Relaxed surfaces of LaAlCaSi (Amm2)

Miller indices refer to the conventional cell with roughly a = 4.1 Å, b = 4.6 Å, c = 11.3 Å. A slab's termination, or an adsorbate's site, needn't be the most stable one. Unless it was free, the lattice is the bulk crystal's, which may come from another functional.

A (001) slab (3 Al, 3 Ca, 3 La and 3 Si atoms), relaxed in r2SCAN with the first 4 atoms held:
12
Lattice="4.1203 0 0 0 4.6025 0 0 0 30.1457" pbc="T T F"
Ca 2.06 2.301 13.493
Al 0 0 14.325
Si 2.06 0 15.864
La 0 2.301 16.653
Ca 2.06 0 7.897
Al 0 2.301 8.663
Si 2.06 2.301 10.188
La 0 0 10.99
Ca 2.06 0 19.172
Al 0 2.301 20.017
Si 2.06 2.301 21.565
La 0 0 22.273
